Relaxed structures from a DFT study of anatase TiO2 with 1 Al for Ti and 1 V for Ti in 8 formula units; lowest arrangement found, stress-free

They can include metastable forms, forms that only their symmetry keeps from distorting, and reference structures, such as a clean host or a free molecule. Many lattices were held, and may come from another functional. Learned potentials proposed many of the starting structures, and made any amorphous part.

A crystal, started in the anatase structure (1 Al, 16 O, 6 Ti and 1 V atoms), loosely relaxed in PBEsol with the lattice free:
24
Lattice="3.728 3.7701 0.0222 3.7309 -3.7731 -0.0158 -0.0079 -0.0472 -9.4369" pbc="T T T"
Ti 3.682 -3.756 -9.444
O 3.694 -1.897 -9.065
O 3.667 1.872 -9.045
O 3.7 -0.02 -7.484
O 7.398 -0.02 -7.483
Ti 3.704 -1.906 -7.05
Ti 3.661 1.858 -7.035
O 5.546 1.875 -6.652
O 5.549 -1.914 -6.643
O 3.698 -1.923 -5.082
O 3.665 1.852 -5.06
Al 5.544 -1.932 -4.748
Ti 5.541 1.889 -4.71
O 5.55 -0.06 -4.257
O 1.824 -0.001 -4.302
O 5.555 -1.883 -2.718
O 5.556 1.813 -2.714
Ti 1.868 -0.178 -2.41
V 5.597 -0.197 -2.429
O 3.74 -0.035 -2.022
O 7.371 -0.039 -2.033
O 5.558 0.037 -0.485
O 1.822 0.03 -0.445
Ti 3.69 0.061 -0.002

A crystal, started in the anatase structure (AlTi6VO16), relaxed in PBEsol with the lattice free:
{"group": "P2", "cell": {"a": 5.282, "b": 5.282, "c": 9.512, "beta": 90.21}, "sites": [["Al", "1c", 0.5, 0.9933, 0], ["O", "2e", 0.0017, 0.0022, 0.2905], ["O", "2e", 0.0036, 0.5008, 0.801], ["O", "2e", 0.2448, 0.7444, 0.0375], ["O", "2e", 0.2451, 0.2544, 0.966], ["O", "2e", 0.2497, 0.75, 0.4554], ["O", "2e", 0.2512, 0.2491, 0.5459], ["O", "2e", 0.4979, 0.0004, 0.8035], ["O", "2e", 0.498, 0.5004, 0.2904], ["Ti", "1b", 0, 0.9979, 0.5], ["Ti", "1d", 0.5, 0.5022, 0.5], ["Ti", "2e", 0.2522, 0.7547, 0.2427], ["Ti", "2e", 0.255, 0.2475, 0.7533], ["V", "1a", 0, 0.4892, 0]]}

A crystal, started in the anatase structure (AlTi6VO16), relaxed in r2SCAN+rVV10 with the lattice free:
{"group": "P2", "cell": {"a": 5.292, "b": 5.291, "c": 9.456, "beta": 90.36}, "sites": [["Al", "1c", 0.5, 0.9888, 0], ["O", "2e", 0.0027, 0.0038, 0.2893], ["O", "2e", 0.0061, 0.5013, 0.8009], ["O", "2e", 0.2457, 0.7451, 0.0369], ["O", "2e", 0.2457, 0.2532, 0.9692], ["O", "2e", 0.2494, 0.7504, 0.4567], ["O", "2e", 0.2516, 0.2495, 0.5456], ["O", "2e", 0.496, 0.5009, 0.2893], ["O", "2e", 0.4963, 0.0009, 0.8034], ["Ti", "1b", 0, 0.9967, 0.5], ["Ti", "1d", 0.5, 0.5049, 0.5], ["Ti", "2e", 0.251, 0.7562, 0.2404], ["Ti", "2e", 0.2568, 0.2484, 0.7521], ["V", "1a", 0, 0.4804, 0]]}

A crystal, started in the anatase structure (AlTi6VO16), relaxed in LDA with the lattice free:
{"group": "P-42m", "cell": {"a": 5.24, "c": 9.43}, "sites": [["Al", "1d", 0.5, 0.5, 0], ["O", "2g", 0, 0, 0.1994], ["O", "2h", 0.5, 0.5, 0.1969], ["O", "4m", 0, 0.5, 0.2902], ["O", "4n", 0.2452, 0.2452, 0.0354], ["O", "4n", 0.2504, 0.2504, 0.4549], ["Ti", "2f", 0, 0.5, 0.5], ["Ti", "4n", 0.2536, 0.2536, 0.2447], ["V", "1a", 0, 0, 0]]}
